Relaxed structures: Pnma Sr2Si(001) on Fm-3m KH(100)

4 cells of Sr2Si(001) on 10 of KH(100), with [100] along [011]; the film is strained by −1.7% and −2.9% in the plane and +1.8% along its normal. The learned potential PET-MAD placed the film on the substrate, for up to three pairs of terminations. DFT then relaxed up to 6 Å on each side of the interface, with the rest of the substrate held and the rest of the film rigid, and the same atoms of each slab alone.

The interface (70 H, 70 K, 40 Si and 80 Sr atoms), relaxed in r2SCAN+rVV10:
260
Lattice="7.9528 0 0 0 19.882 0 0 0 56" pbc="T T F"
K 0 0 6.816
K 3.976 0 6.816
K 0 3.976 6.816
K 3.976 3.976 6.816
K 0 7.953 6.816
K 3.976 7.953 6.816
K 0 11.929 6.816
K 3.976 11.929 6.816
K 0 15.906 6.816
K 3.976 15.906 6.816
H 1.983 1.987 6.862
H 5.959 1.987 6.862
H 1.983 5.963 6.862
H 5.959 5.963 6.862
H 1.983 9.94 6.862
H 5.959 9.94 6.862
H 1.983 13.916 6.862
H 5.959 13.916 6.862
H 1.983 17.892 6.862
H 5.959 17.892 6.862
H 3.975 0.004 9.626
H 7.951 0.004 9.626
K 1.997 1.996 9.629
K 5.974 1.996 9.629
H 3.975 3.98 9.626
H 7.951 3.98 9.626
K 1.997 5.973 9.629
K 5.974 5.973 9.629
H 3.975 7.957 9.626
H 7.951 7.957 9.626
K 1.997 9.949 9.629
K 5.974 9.949 9.629
H 3.975 11.933 9.626
H 7.951 11.933 9.626
K 1.997 13.925 9.629
K 5.974 13.925 9.629
H 3.975 15.909 9.626
H 7.951 15.909 9.626
K 1.997 17.902 9.629
K 5.974 17.902 9.629
K 0 0 12.436
K 3.976 0 12.436
H 1.988 1.988 12.436
H 5.965 1.988 12.436
K 0 3.976 12.436
K 3.976 3.976 12.436
H 1.988 5.965 12.436
H 5.965 5.965 12.436
K 0 7.953 12.436
K 3.976 7.953 12.436
H 1.988 9.941 12.436
H 5.965 9.941 12.436
K 0 11.929 12.436
K 3.976 11.929 12.436
H 1.988 13.917 12.436
H 5.965 13.917 12.436
K 0 15.906 12.436
K 3.976 15.906 12.436
H 1.988 17.894 12.436
H 5.965 17.894 12.436
H 0 0 15.248
H 3.976 0 15.248
K 1.988 1.988 15.248
K 5.965 1.988 15.248
H 0 3.976 15.248
H 3.976 3.976 15.248
K 1.988 5.965 15.248
K 5.965 5.965 15.248
H 0 7.953 15.248
H 3.976 7.953 15.248
K 1.988 9.941 15.248
K 5.965 9.941 15.248
H 0 11.929 15.248
H 3.976 11.929 15.248
K 1.988 13.917 15.248
K 5.965 13.917 15.248
H 0 15.906 15.248
H 3.976 15.906 15.248
K 1.988 17.894 15.248
K 5.965 17.894 15.248
K 0 0 18.06
K 3.976 0 18.06
H 1.988 1.988 18.06
H 5.965 1.988 18.06
K 0 3.976 18.06
K 3.976 3.976 18.06
H 1.988 5.965 18.06
H 5.965 5.965 18.06
K 0 7.953 18.06
K 3.976 7.953 18.06
H 1.988 9.941 18.06
H 5.965 9.941 18.06
K 0 11.929 18.06
K 3.976 11.929 18.06
H 1.988 13.917 18.06
H 5.965 13.917 18.06
K 0 15.906 18.06
K 3.976 15.906 18.06
H 1.988 17.894 18.06
H 5.965 17.894 18.06
K 2.085 9.937 20.731
K 5.944 5.976 20.767
H 4.072 7.917 20.807
H 7.857 7.938 20.763
H 7.858 11.936 20.763
H 4.072 11.957 20.805
K 5.943 13.898 20.769
K 5.977 1.991 20.874
H 7.901 3.999 20.921
K 2.045 6.059 20.922
K 5.878 9.938 20.881
K 2.046 13.816 20.921
H 7.9 15.875 20.921
K 5.977 17.884 20.874
H 7.943 19.878 20.905
K 2.037 2.046 20.957
H 4.049 3.987 20.954
H 4.048 15.889 20.953
K 2.037 17.827 20.956
H 4.029 19.879 20.998
H 1.912 9.932 23.184
K 7.93 8.174 23.425
K 7.936 11.692 23.425
H 1.849 6.301 23.573
H 1.854 13.567 23.569
H 1.948 2.197 23.707
K 0.142 4.212 23.716
K 0.148 15.652 23.717
H 1.95 17.672 23.703
K 0.356 19.872 23.69
H 6.022 9.935 24.094
K 3.907 19.879 24.109
K 3.759 4.152 24.182
K 3.764 15.73 24.185
K 3.824 8.142 24.274
K 3.831 11.739 24.283
H 6.907 1.833 25.001
H 6.908 18.026 25.003
H 6.911 6.156 25.059
H 6.911 13.707 25.057
Sr 1.042 7.216 26.543
Sr 1.04 12.647 26.545
Sr 1.149 2.371 26.559
Sr 1.148 17.494 26.561
Si 2.788 9.933 27.05
Sr 6.184 19.873 27.138
Si 2.934 4.927 27.225
Sr 6.087 9.931 27.156
Si 2.934 14.936 27.222
Si 2.984 19.872 27.191
Sr 6.113 5.001 27.282
Sr 6.113 14.865 27.28
Sr 3.895 2.45 28.893
Sr 3.782 7.486 28.858
Sr 3.783 12.377 28.857
Sr 3.895 17.411 28.894
Si 7.029 2.46 29.126
Si 6.949 7.461 29.103
Si 6.948 12.406 29.102
Si 7.028 17.406 29.126
Sr 1.07 9.935 29.759
Sr 1.154 19.875 29.847
Sr 1.15 4.914 29.851
Sr 1.149 14.954 29.851
Sr 5.152 4.966 31.256
Sr 5.157 9.928 31.266
Sr 5.152 14.89 31.257
Sr 5.185 19.869 31.258
Si 3.024 2.462 31.933
Si 3.024 7.433 31.933
Si 3.024 12.403 31.933
Si 3.024 17.374 31.933
Sr 7.774 2.48 32.224
Sr 7.774 7.45 32.224
Sr 7.774 12.421 32.224
Sr 7.774 17.391 32.224
Sr 2.268 4.948 33.713
Sr 2.268 9.918 33.713
Sr 2.268 14.889 33.713
Sr 2.268 19.859 33.713
Si 7.016 4.967 34.005
Si 7.016 9.938 34.005
Si 7.016 14.908 34.005
Si 7.016 19.879 34.005
Sr 4.878 2.463 34.683
Sr 4.878 7.433 34.683
Sr 4.878 12.404 34.683
Sr 4.878 17.374 34.683
Sr 0.905 2.457 36.121
Sr 0.905 7.427 36.121
Sr 0.905 12.398 36.121
Sr 0.905 17.368 36.121
Si 3.044 4.962 36.794
Si 3.044 9.932 36.794
Si 3.044 14.903 36.794
Si 3.044 19.873 36.794
Sr 6.246 4.949 37.088
Sr 6.246 9.919 37.088
Sr 6.246 14.89 37.088
Sr 6.246 19.86 37.088
Sr 3.798 2.479 38.581
Sr 3.798 7.45 38.581
Sr 3.798 12.42 38.581
Sr 3.798 17.391 38.581
Si 7.001 2.462 38.87
Si 7.001 7.433 38.87
Si 7.001 12.403 38.87
Si 7.001 17.374 38.87
Sr 1.184 4.964 39.548
Sr 1.184 9.935 39.548
Sr 1.184 14.905 39.548
Sr 1.184 19.876 39.548
Sr 5.161 4.967 40.986
Sr 5.161 9.937 40.986
Sr 5.161 14.908 40.986
Sr 5.161 19.878 40.986
Si 3.024 2.462 41.662
Si 3.024 7.433 41.662
Si 3.024 12.403 41.662
Si 3.024 17.374 41.662
Sr 7.774 2.48 41.953
Sr 7.774 7.45 41.953
Sr 7.774 12.421 41.953
Sr 7.774 17.391 41.953
Sr 2.268 4.948 43.442
Sr 2.268 9.918 43.442
Sr 2.268 14.889 43.442
Sr 2.268 19.859 43.442
Si 7.016 4.967 43.734
Si 7.016 9.938 43.734
Si 7.016 14.908 43.734
Si 7.016 19.879 43.734
Sr 4.916 2.47 44.438
Sr 4.916 7.441 44.438
Sr 4.916 12.412 44.438
Sr 4.916 17.382 44.438
Sr 0.993 2.46 45.872
Sr 0.993 7.43 45.872
Sr 0.993 12.401 45.872
Sr 0.993 17.371 45.872
Si 3.02 4.945 46.636
Si 3.02 9.916 46.636
Si 3.02 14.886 46.636
Si 3.02 19.857 46.636
Sr 6.177 4.949 46.754
Sr 6.177 9.919 46.754
Sr 6.177 14.89 46.754
Sr 6.177 19.86 46.754
Si 7.07 2.464 48.383
Si 7.07 7.434 48.383
Si 7.07 12.405 48.383
Si 7.07 17.375 48.383
Sr 3.973 2.457 48.496
Sr 3.973 7.428 48.496
Sr 3.973 12.398 48.496
Sr 3.973 17.369 48.496
Sr 0.738 4.949 49.205
Sr 0.738 9.919 49.205
Sr 0.738 14.89 49.205
Sr 0.738 19.86 49.205

The strained slab of Pnma Sr2Si(001) alone (40 Si and 80 Sr atoms), relaxed in r2SCAN+rVV10:
120
Lattice="7.9528 0 0 0 19.882 0 0 0 35.84" pbc="T T F"
Sr 1.388 2.479 6.537
Sr 1.387 7.45 6.537
Sr 1.387 12.42 6.538
Sr 1.387 17.391 6.537
Sr 6.134 4.965 7.298
Sr 6.134 9.936 7.298
Sr 6.134 14.906 7.299
Sr 6.134 19.877 7.298
Si 2.996 4.964 7.357
Si 2.997 9.935 7.357
Si 2.996 14.905 7.358
Si 2.996 19.876 7.357
Sr 3.906 2.478 9.004
Sr 3.907 7.448 9.004
Sr 3.906 12.419 9.004
Sr 3.906 17.39 9.004
Si 7.071 2.481 9.122
Si 7.071 7.452 9.121
Si 7.071 12.422 9.122
Si 7.07 17.392 9.121
Sr 1.162 4.967 9.888
Sr 1.163 9.937 9.889
Sr 1.162 14.908 9.889
Sr 1.162 19.878 9.888
Sr 5.174 4.959 11.347
Sr 5.174 9.93 11.347
Sr 5.174 14.9 11.347
Sr 5.174 19.871 11.347
Si 3.057 2.464 12.02
Si 3.057 7.435 12.02
Si 3.057 12.405 12.02
Si 3.057 17.376 12.02
Sr 7.807 2.482 12.311
Sr 7.807 7.452 12.311
Sr 7.807 12.423 12.311
Sr 7.807 17.393 12.311
Sr 2.301 4.95 13.8
Sr 2.301 9.92 13.8
Sr 2.301 14.891 13.8
Sr 2.301 19.861 13.8
Si 7.049 -0.001 14.092
Si 7.049 4.969 14.092
Si 7.049 9.94 14.092
Si 7.049 14.91 14.092
Sr 4.911 2.465 14.77
Sr 4.911 7.435 14.77
Sr 4.911 12.406 14.77
Sr 4.911 17.376 14.77
Sr 0.939 2.459 16.208
Sr 0.939 7.429 16.208
Sr 0.939 12.4 16.208
Sr 0.939 17.37 16.208
Si 3.077 4.964 16.881
Si 3.077 9.934 16.881
Si 3.077 14.905 16.881
Si 3.077 19.875 16.881
Sr 6.279 4.951 17.175
Sr 6.279 9.921 17.175
Sr 6.279 14.892 17.175
Sr 6.279 19.862 17.175
Sr 3.831 2.481 18.668
Sr 3.831 7.452 18.668
Sr 3.831 12.422 18.668
Sr 3.831 17.393 18.668
Si 7.034 2.464 18.957
Si 7.034 7.435 18.957
Si 7.034 12.405 18.957
Si 7.034 17.376 18.957
Sr 1.217 4.966 19.635
Sr 1.217 9.937 19.635
Sr 1.217 14.908 19.635
Sr 1.217 19.878 19.635
Sr 5.194 -0.002 21.073
Sr 5.194 4.969 21.073
Sr 5.194 9.939 21.073
Sr 5.194 14.91 21.073
Si 3.057 2.464 21.749
Si 3.057 7.435 21.749
Si 3.057 12.405 21.749
Si 3.057 17.376 21.749
Sr 7.807 2.482 22.04
Sr 7.807 7.452 22.04
Sr 7.807 12.423 22.04
Sr 7.807 17.393 22.04
Sr 2.301 4.95 23.53
Sr 2.301 9.92 23.53
Sr 2.301 14.891 23.53
Sr 2.301 19.861 23.53
Si 7.049 -0.001 23.821
Si 7.049 4.969 23.821
Si 7.049 9.94 23.821
Si 7.049 14.91 23.821
Sr 4.949 2.473 24.525
Sr 4.949 7.443 24.525
Sr 4.949 12.413 24.525
Sr 4.949 17.384 24.525
Sr 1.026 2.462 25.959
Sr 1.026 7.432 25.959
Sr 1.026 12.403 25.959
Sr 1.026 17.373 25.959
Si 3.054 4.947 26.724
Si 3.054 9.918 26.724
Si 3.054 14.888 26.724
Si 3.054 19.859 26.724
Sr 6.211 4.951 26.841
Sr 6.211 9.921 26.841
Sr 6.211 14.892 26.841
Sr 6.211 19.863 26.841
Si 7.103 2.466 28.47
Si 7.103 7.436 28.47
Si 7.103 12.407 28.47
Si 7.103 17.377 28.47
Sr 4.007 2.459 28.584
Sr 4.007 7.43 28.584
Sr 4.007 12.4 28.584
Sr 4.007 17.371 28.584
Sr 0.771 4.951 29.292
Sr 0.771 9.921 29.292
Sr 0.771 14.892 29.292
Sr 0.771 19.862 29.292
